Relaxed crystal structures

La47HfAl16 (I4/mmm), relaxed in r2SCAN:
{"group": "I4/mmm", "cell": {"a": 14.043, "c": 19.933}, "sites": [["Hf", "2a", 0, 0, 0], ["La", "2b", 0, 0, 0.5], ["La", "4c", 0, 0.5, 0], ["La", "4d", 0, 0.5, 0.25], ["La", "4e", 0, 0, 0.2576], ["La", "8f", 0.25, 0.25, 0.25], ["La", "8h", 0.2498, 0.2498, 0], ["La", "16m", 0.1163, 0.1163, 0.1213], ["La", "16m", 0.3765, 0.3765, 0.1251], ["La", "32o", 0.3727, 0.1256, 0.125], ["Al", "8i", 0.2417, 0, 0], ["Al", "8j", 0.2491, 0.5, 0], ["Al", "16n", 0, 0.2509, 0.2501]]}

La47RuAl16 (I4/mmm), relaxed in PBEsol:
{"group": "I4/mmm", "cell": {"a": 13.853, "c": 19.241}, "sites": [["Ru", "2a", 0, 0, 0], ["La", "2b", 0, 0, 0.5], ["La", "4c", 0, 0.5, 0], ["La", "4d", 0, 0.5, 0.25], ["La", "4e", 0, 0, 0.2502], ["La", "8f", 0.25, 0.25, 0.25], ["La", "8h", 0.2574, 0.2574, 0], ["La", "16m", 0.1147, 0.1147, 0.1092], ["La", "16m", 0.3769, 0.3769, 0.1269], ["La", "32o", 0.3728, 0.1258, 0.1251], ["Al", "8i", 0.2583, 0, 0], ["Al", "8j", 0.2505, 0.5, 0], ["Al", "16n", 0, 0.2478, 0.2472]]}

La47NbAl16 (I4/mmm), relaxed in PBEsol:
{"group": "I4/mmm", "cell": {"a": 13.751, "c": 19.509}, "sites": [["Nb", "2a", 0, 0, 0], ["La", "2b", 0, 0, 0.5], ["La", "4c", 0, 0.5, 0], ["La", "4d", 0, 0.5, 0.25], ["La", "4e", 0, 0, 0.2561], ["La", "8f", 0.25, 0.25, 0.25], ["La", "8h", 0.2505, 0.2505, 0], ["La", "16m", 0.1168, 0.1168, 0.119], ["La", "16m", 0.3758, 0.3758, 0.125], ["La", "32o", 0.3734, 0.1249, 0.1249], ["Al", "8i", 0.2436, 0, 0], ["Al", "8j", 0.2496, 0.5, 0], ["Al", "16n", 0, 0.2497, 0.2497]]}

La47NbAl16 (I4/mmm), no spin, relaxed in r2SCAN:
{"group": "I4/mmm", "cell": {"a": 14.045, "c": 19.879}, "sites": [["Nb", "2a", 0, 0, 0], ["La", "2b", 0, 0, 0.5], ["La", "4c", 0, 0.5, 0], ["La", "4d", 0, 0.5, 0.25], ["La", "4e", 0, 0, 0.2575], ["La", "8f", 0.25, 0.25, 0.25], ["La", "8h", 0.2506, 0.2506, 0], ["La", "16m", 0.1149, 0.1149, 0.1179], ["La", "16m", 0.3765, 0.3765, 0.1256], ["La", "32o", 0.3719, 0.1257, 0.1249], ["Al", "8i", 0.244, 0, 0], ["Al", "8j", 0.2493, 0.5, 0], ["Al", "16n", 0, 0.2506, 0.2498]]}
